Relaxed structures: R-3m KPrO2(0001) on I-42d CuGaS2(101)

8 cells of KPrO2(0001) on 3 of CuGaS2(101), with [1-100] along [11-1]; the film is strained by +2.0% and −0.7% in the plane and −0.4% along its normal. The learned potential PET-MAD placed the film on the substrate, for up to three pairs of terminations. DFT then relaxed up to 6 Å on each side of the interface, with the rest of the substrate held and the rest of the film rigid, and the same atoms of each slab alone.

The interface (30 Cu, 30 Ga, 24 K, 48 O, 24 Pr and 60 S atoms), relaxed in r2SCAN+rVV10:
216
Lattice="-2.6528 5.8653 0 -13.2638 -5.8653 0 0 0 57.6" pbc="T T F"
S -12.258 1.563 7.228
S -6.952 1.563 7.228
S -1.647 1.563 7.228
Cu -13.337 -5.598 7.782
Cu -10.684 0.267 7.782
Cu -5.378 0.267 7.782
Cu -13.569 -3.011 8.434
Cu -8.263 -3.011 8.434
Cu -5.611 2.854 8.434
S -14.495 -0.915 8.734
S -9.19 -0.915 8.734
S -3.884 -0.915 8.734
Ga -13.179 0.956 9.185
Ga -7.873 0.956 9.185
Ga -2.568 0.956 9.185
S -11.903 -3.18 9.891
S -9.251 2.685 9.891
S -3.945 2.685 9.891
Ga -10.619 -1.379 10.48
Ga -5.313 -1.379 10.48
Ga -2.66 4.486 10.48
S -11.946 0.38 11.065
S -6.64 0.38 11.065
S -1.335 0.38 11.065
Cu -13.263 -3.727 11.642
Cu -10.61 2.138 11.642
Cu -5.305 2.138 11.642
S -14.588 -1.967 12.241
S -9.282 -1.967 12.241
S -6.629 3.899 12.241
Cu -13.264 -0.2 12.833
Cu -7.958 -0.2 12.833
Cu -2.653 -0.2 12.833
S -11.937 -4.301 13.422
S -9.285 1.565 13.422
S -3.979 1.565 13.422
Ga -10.611 -2.533 14.016
Ga -7.958 3.332 14.016
Ga -2.653 3.332 14.016
S -11.94 -0.767 14.607
S -6.634 -0.767 14.607
S -3.982 5.098 14.607
Ga -13.264 -4.866 15.199
Ga -10.611 0.999 15.199
Ga -5.306 0.999 15.199
S -9.285 -3.099 15.792
S -6.632 2.767 15.792
S -1.326 2.767 15.792
Cu -13.264 -1.333 16.382
Cu -7.958 -1.333 16.382
Cu -5.306 4.532 16.382
S -14.588 0.433 16.973
S -9.282 0.433 16.973
S -3.977 0.433 16.973
Cu -10.611 -3.666 17.565
Cu -7.958 2.199 17.565
Cu -2.653 2.199 17.565
S -11.937 -1.901 18.154
S -6.632 -1.901 18.154
S -3.979 3.964 18.154
Ga -10.611 -0.134 18.748
Ga -5.306 -0.134 18.748
Ga -2.653 5.732 18.748
S -11.94 1.633 19.339
S -6.634 1.633 19.339
S -1.329 1.633 19.339
Ga -13.264 -2.466 19.931
Ga -7.958 -2.466 19.931
Ga -5.306 3.399 19.931
S -14.59 -0.699 20.524
S -9.285 -0.699 20.524
S -3.979 -0.699 20.524
Cu -13.264 1.066 21.113
Cu -7.958 1.066 21.113
Cu -2.653 1.066 21.113
S -11.935 -3.033 21.705
S -9.282 2.832 21.705
S -3.977 2.832 21.705
Cu -10.611 -1.267 22.297
Cu -5.306 -1.267 22.297
Cu -2.653 4.599 22.297
S -11.937 0.499 22.886
S -6.632 0.499 22.886
S -1.326 0.499 22.886
Ga -13.264 -3.599 23.48
Ga -10.611 2.266 23.48
Ga -5.306 2.266 23.48
S -14.593 -1.833 24.071
S -9.287 -1.833 24.071
S -6.634 4.032 24.071
Ga -13.241 -0.077 24.66
Ga -7.934 -0.077 24.673
Ga -2.638 -0.081 24.653
S -11.908 -4.171 25.24
S -9.259 1.7 25.246
S -3.969 1.68 25.238
Cu -10.61 -2.389 25.874
Cu -7.972 3.479 25.948
Cu -2.677 3.461 25.892
S -11.896 -0.579 26.436
S -3.986 5.257 26.438
S -6.632 -0.577 26.484
Cu -13.129 -4.821 27.068
Cu -10.444 1.147 27.136
Cu -5.141 1.127 27.131
S -14.445 -3.009 27.493
S -9.176 -2.949 27.553
S -6.493 2.902 27.592
Ga -13.255 -1.153 28.197
Ga -7.942 -1.102 28.336
Ga -2.64 -1.102 28.294
Ga -3.133 2.522 28.549
Ga -8.483 2.565 28.608
Ga -10.982 -3.425 28.754
S -14.623 0.475 28.95
S -9.335 0.517 29.042
S -4.013 0.521 29.026
S -11.99 -1.864 29.901
S -3.826 4.149 29.866
S -6.631 -1.787 30.003
K -14.359 -1.857 32.311
K -7.693 1.004 32.339
K -10.964 -0.315 32.372
K -4.407 2.382 32.38
O -13.123 -0.121 33.95
O -9.792 1.338 33.98
O -6.495 2.768 33.97
O -3.179 4.244 33.965
O -13.557 -3.603 34.109
O -10.219 -2.124 34.117
O -6.914 -0.667 34.13
O -3.597 0.771 34.155
Pr -15.288 0.256 35.069
Pr -11.974 1.731 35.09
Pr -8.651 3.186 35.079
Pr -5.333 4.639 35.077
Pr -12.294 -1.965 35.287
Pr -8.975 -0.503 35.336
Pr -5.659 0.952 35.349
Pr -2.338 2.424 35.32
O -11.386 -3.967 36.365
O -8.066 -2.506 36.386
O -4.747 -1.052 36.39
O -1.425 0.418 36.376
O -14.411 -1.661 36.462
O -11.108 -0.197 36.468
O -7.786 1.266 36.489
O -4.465 2.73 36.482
K -13.509 -3.67 38.3
K -10.193 -2.204 38.3
K -6.877 -0.738 38.3
K -13.178 -0.005 38.3
K -3.561 0.729 38.3
K -9.862 1.462 38.3
K -6.546 2.928 38.3
K -3.23 4.394 38.3
O -12.293 -1.966 40.186
O -8.977 -0.5 40.186
O -15.277 0.234 40.186
O -5.661 0.967 40.186
O -11.961 1.7 40.186
O -2.345 2.433 40.186
O -8.645 3.166 40.186
O -5.329 4.633 40.186
Pr -11.409 -3.915 41.39
Pr -8.093 -2.449 41.39
Pr -14.393 -1.716 41.39
Pr -4.777 -0.982 41.39
Pr -11.077 -0.249 41.39
Pr -1.461 0.484 41.39
Pr -7.761 1.217 41.39
Pr -4.445 2.683 41.39
O -13.51 -3.665 42.594
O -10.194 -2.198 42.594
O -6.878 -0.732 42.594
O -13.178 0.001 42.594
O -3.562 0.734 42.594
O -9.862 1.467 42.594
O -6.546 2.934 42.594
O -3.23 4.4 42.594
K -12.293 -1.96 44.481
K -8.977 -0.493 44.481
K -15.278 0.24 44.481
K -5.662 0.973 44.481
K -11.962 1.706 44.481
K -2.345 2.439 44.481
K -8.646 3.172 44.481
K -5.33 4.639 44.481
O -14.372 -1.768 46.31
O -11.056 -0.301 46.31
O -7.74 1.165 46.31
O -4.424 2.631 46.31
O -11.436 -3.859 46.387
O -8.12 -2.393 46.387
O -4.804 -0.926 46.387
O -1.488 0.54 46.387
Pr -13.185 0.009 47.455
Pr -9.869 1.475 47.455
Pr -6.553 2.942 47.455
Pr -3.237 4.408 47.455
Pr -13.506 -3.681 47.706
Pr -10.19 -2.214 47.706
Pr -6.874 -0.748 47.706
Pr -3.558 0.718 47.706
O -15.249 0.186 48.664
O -11.933 1.652 48.664
O -8.617 3.119 48.664
O -5.301 4.585 48.664
O -12.347 -1.836 48.846
O -9.031 -0.37 48.846
O -5.715 1.096 48.846
O -2.399 2.563 48.846
K -14.472 -1.522 50.42
K -11.156 -0.055 50.42
K -7.84 1.411 50.42
K -4.524 2.877 50.42

The strained slab of R-3m KPrO2(0001) alone (24 K, 48 O and 24 Pr atoms), relaxed in r2SCAN+rVV10:
96
Lattice="-2.6528 5.8653 0 -13.2638 -5.8653 0 0 0 32" pbc="T T F"
K -14.321 -1.88 7.023
K -11.005 -0.414 7.023
K -7.689 1.053 7.023
K -4.374 2.519 7.023
O -13.121 -0.128 8.533
O -9.805 1.338 8.533
O -6.489 2.805 8.533
O -3.173 4.271 8.533
O -13.548 -3.592 8.714
O -10.232 -2.126 8.714
O -6.916 -0.659 8.714
O -3.6 0.807 8.714
Pr -15.29 0.272 9.691
Pr -11.974 1.738 9.691
Pr -8.658 3.205 9.691
Pr -5.342 4.671 9.691
Pr -12.291 -1.96 9.939
Pr -8.975 -0.493 9.939
Pr -5.66 0.973 9.939
Pr -2.344 2.439 9.939
O -11.382 -3.961 10.979
O -8.066 -2.494 10.979
O -4.75 -1.028 10.979
O -1.434 0.438 10.979
O -14.421 -1.641 11.069
O -11.105 -0.175 11.069
O -7.789 1.291 11.069
O -4.473 2.758 11.069
K -13.511 -3.654 12.91
K -10.196 -2.188 12.91
K -6.88 -0.721 12.91
K -13.18 0.012 12.91
K -3.564 0.745 12.91
K -9.864 1.478 12.91
K -6.548 2.945 12.91
K -3.232 4.411 12.91
O -12.295 -1.949 14.796
O -8.979 -0.483 14.796
O -15.279 0.25 14.796
O -5.663 0.983 14.796
O -11.963 1.717 14.796
O -2.347 2.45 14.796
O -8.647 3.183 14.796
O -5.331 4.649 14.796
Pr -11.411 -3.899 16
Pr -8.095 -2.432 16
Pr -14.395 -1.699 16
Pr -4.779 -0.966 16
Pr -11.079 -0.233 16
Pr -1.463 0.5 16
Pr -7.763 1.234 16
Pr -4.447 2.7 16
O -13.512 -3.648 17.204
O -10.196 -2.182 17.204
O -6.88 -0.716 17.204
O -13.181 0.018 17.204
O -3.564 0.751 17.204
O -9.865 1.484 17.204
O -6.549 2.95 17.204
O -3.233 4.417 17.204
K -12.296 -1.943 19.091
K -8.98 -0.477 19.091
K -15.28 0.256 19.091
K -5.664 0.989 19.091
K -11.964 1.723 19.091
K -2.348 2.456 19.091
K -8.648 3.189 19.091
K -5.332 4.655 19.091
O -14.374 -1.751 20.919
O -11.059 -0.285 20.919
O -7.743 1.182 20.919
O -4.427 2.648 20.919
O -11.438 -3.842 20.997
O -8.122 -2.376 20.997
O -4.806 -0.91 20.997
O -1.49 0.557 20.997
Pr -13.187 0.026 22.065
Pr -9.871 1.492 22.065
Pr -6.555 2.958 22.065
Pr -3.239 4.425 22.065
Pr -13.508 -3.664 22.316
Pr -10.192 -2.198 22.316
Pr -6.876 -0.731 22.316
Pr -3.56 0.735 22.316
O -15.251 0.203 23.274
O -11.935 1.669 23.274
O -8.62 3.135 23.274
O -5.304 4.602 23.274
O -12.349 -1.82 23.456
O -9.033 -0.353 23.456
O -5.717 1.113 23.456
O -2.401 2.579 23.456
K -14.474 -1.505 25.03
K -11.158 -0.039 25.03
K -7.842 1.428 25.03
K -4.526 2.894 25.03

The interface (30 Cu, 30 Ga, 24 K, 48 O, 24 Pr and 60 S atoms), relaxed in r2SCAN+rVV10:
216
Lattice="-2.6528 5.8653 0 -13.2638 -5.8653 0 0 0 57.6" pbc="T T F"
S -14.59 -0.834 7.179
S -9.284 -0.834 7.179
S -3.979 -0.834 7.179
S -11.998 -3.13 8.167
S -9.345 2.735 8.167
S -4.04 2.735 8.167
Ga -13.644 0.771 8.305
Ga -8.339 0.771 8.305
Ga -3.034 0.771 8.305
Ga -10.619 -1.472 8.859
Ga -5.313 -1.472 8.859
Ga -2.661 4.394 8.859
S -11.863 0.371 9.588
S -6.557 0.371 9.588
S -1.252 0.371 9.588
Cu -13.165 -3.69 10.048
Cu -10.512 2.175 10.048
Cu -5.207 2.175 10.048
S -14.603 -1.992 10.689
S -9.297 -1.992 10.689
S -6.644 3.873 10.689
Cu -13.297 -0.219 11.27
Cu -7.991 -0.219 11.27
Cu -2.686 -0.22 11.27
S -11.937 -4.296 11.882
S -9.284 1.569 11.882
S -3.979 1.569 11.882
Ga -10.611 -2.533 12.471
Ga -7.958 3.332 12.471
Ga -2.653 3.332 12.471
S -11.94 -0.767 13.063
S -6.634 -0.767 13.063
S -3.982 5.098 13.063
Ga -13.264 -4.866 13.654
Ga -10.611 0.999 13.654
Ga -5.306 0.999 13.654
S -9.285 -3.099 14.248
S -6.632 2.767 14.248
S -1.326 2.767 14.248
Cu -13.264 -1.333 14.837
Cu -7.958 -1.333 14.837
Cu -5.306 4.532 14.837
S -14.588 0.433 15.429
S -9.282 0.433 15.429
S -3.977 0.433 15.429
Cu -10.611 -3.666 16.02
Cu -7.958 2.199 16.02
Cu -2.653 2.199 16.02
S -11.937 -1.901 16.61
S -6.632 -1.901 16.61
S -3.979 3.964 16.61
Ga -10.611 -0.134 17.203
Ga -5.306 -0.134 17.203
Ga -2.653 5.732 17.203
S -11.94 1.633 17.795
S -6.634 1.633 17.795
S -1.329 1.633 17.795
Ga -13.264 -2.466 18.386
Ga -7.958 -2.466 18.386
Ga -5.306 3.399 18.386
S -14.59 -0.699 18.98
S -9.285 -0.699 18.98
S -3.979 -0.699 18.98
Cu -13.264 1.066 19.569
Cu -7.958 1.066 19.569
Cu -2.653 1.066 19.569
S -11.935 -3.033 20.161
S -9.282 2.832 20.161
S -3.977 2.832 20.161
Cu -10.611 -1.267 20.752
Cu -5.306 -1.267 20.752
Cu -2.653 4.599 20.752
S -11.937 0.499 21.341
S -6.632 0.499 21.341
S -1.326 0.499 21.341
Ga -13.264 -3.599 21.935
Ga -10.611 2.266 21.935
Ga -5.306 2.266 21.935
S -14.593 -1.833 22.527
S -9.287 -1.833 22.527
S -6.634 4.032 22.527
Ga -13.264 -0.067 23.118
Ga -7.958 -0.067 23.118
Ga -2.653 -0.067 23.118
S -11.937 -4.165 23.712
S -9.285 1.701 23.712
S -3.979 1.701 23.712
Cu -10.611 -2.4 24.301
Cu -7.958 3.466 24.301
Cu -2.653 3.466 24.301
S -11.928 -0.627 24.894
S -6.608 -0.621 24.887
S -3.978 5.232 24.896
Cu -13.279 -4.725 25.473
Cu -10.592 1.129 25.499
Cu -5.287 1.144 25.502
S -9.274 -2.966 26.052
S -6.63 2.9 26.081
S -1.342 2.895 26.077
Ga -13.279 -1.209 26.637
Ga -7.938 -1.207 26.641
Ga -5.308 4.661 26.664
S -14.592 0.581 27.232
S -9.218 0.597 27.248
S -3.952 0.596 27.278
Ga -10.567 -3.542 27.859
Ga -7.826 2.313 27.965
Ga -2.559 2.323 27.952
S -11.864 -1.701 28.407
S -6.524 -1.698 28.424
S -3.899 4.169 28.452
Cu -10.874 0.342 28.66
Cu -5.59 0.393 28.749
Cu -0.3 0.401 28.716
Cu -8.043 -2.906 29.291
Cu -13.32 -2.833 29.469
Cu -5.346 2.967 29.462
S -9.624 -4.223 29.787
S -1.632 1.708 29.921
S -6.949 1.679 29.954
K -11.659 -4.761 32.414
K -5.064 -1.825 32.411
K -1.726 -0.401 32.415
K -8.333 -3.279 32.515
O -13.78 -4.483 33.982
O -10.466 -3.011 34.017
O -7.147 -1.539 34.02
O -3.841 -0.084 33.982
O -13.541 -0.611 34.159
O -10.224 0.85 34.197
O -6.922 2.326 34.16
O -3.599 3.784 34.157
Pr -12.634 -2.618 35.126
Pr -6 0.321 35.127
Pr -2.685 1.782 35.111
Pr -9.318 -1.147 35.154
Pr -15.606 -0.447 35.364
Pr -12.293 1.017 35.386
Pr -8.966 2.49 35.394
Pr -5.658 3.955 35.367
O -14.698 -2.45 36.412
O -11.386 -0.986 36.434
O -8.056 0.49 36.437
O -4.744 1.955 36.414
O -11.77 -4.539 36.517
O -8.447 -3.069 36.528
O -5.124 -1.595 36.521
O -1.815 -0.133 36.505
K -13.84 -4.342 38.35
K -10.524 -2.875 38.35
K -7.208 -1.409 38.35
K -13.508 -0.676 38.35
K -3.892 0.057 38.35
K -10.192 0.791 38.35
K -6.876 2.257 38.35
K -3.56 3.723 38.35
O -12.623 -2.637 40.236
O -9.307 -1.171 40.236
O -15.607 -0.438 40.236
O -5.991 0.296 40.236
O -12.291 1.029 40.236
O -2.675 1.762 40.236
O -8.975 2.495 40.236
O -5.66 3.961 40.236
Pr -11.739 -4.586 41.44
Pr -8.423 -3.12 41.44
Pr -14.723 -2.387 41.44
Pr -5.107 -1.654 41.44
Pr -11.408 -0.92 41.44
Pr -1.791 -0.187 41.44
Pr -8.091 0.546 41.44
Pr -4.776 2.012 41.44
O -13.84 -4.336 42.644
O -10.524 -2.87 42.644
O -7.208 -1.403 42.644
O -13.509 -0.67 42.644
O -3.892 0.063 42.644
O -10.193 0.796 42.644
O -6.877 2.262 42.644
O -3.561 3.729 42.644
K -12.624 -2.631 44.531
K -9.308 -1.164 44.531
K -15.608 -0.431 44.531
K -5.992 0.302 44.531
K -12.292 1.035 44.531
K -2.676 1.768 44.531
K -8.976 2.501 44.531
K -5.66 3.968 44.531
O -11.718 -4.638 46.36
O -8.402 -3.172 46.36
O -14.751 -2.331 46.437
O -5.086 -1.706 46.36
O -11.435 -0.864 46.437
O -1.77 -0.239 46.36
O -8.119 0.602 46.437
O -4.803 2.068 46.437
Pr -13.847 -4.328 47.505
Pr -10.531 -2.862 47.505
Pr -7.215 -1.395 47.505
Pr -3.899 0.071 47.505
Pr -13.505 -0.686 47.756
Pr -10.189 0.781 47.756
Pr -6.873 2.247 47.756
Pr -3.557 3.713 47.756
O -12.595 -2.685 48.714
O -9.279 -1.218 48.714
O -5.963 0.248 48.714
O -2.647 1.714 48.714
O -15.662 -0.308 48.896
O -12.346 1.158 48.896
O -9.03 2.625 48.896
O -5.714 4.091 48.896
K -11.818 -4.392 50.47
K -8.502 -2.926 50.47
K -5.186 -1.459 50.47
K -1.87 0.007 50.47
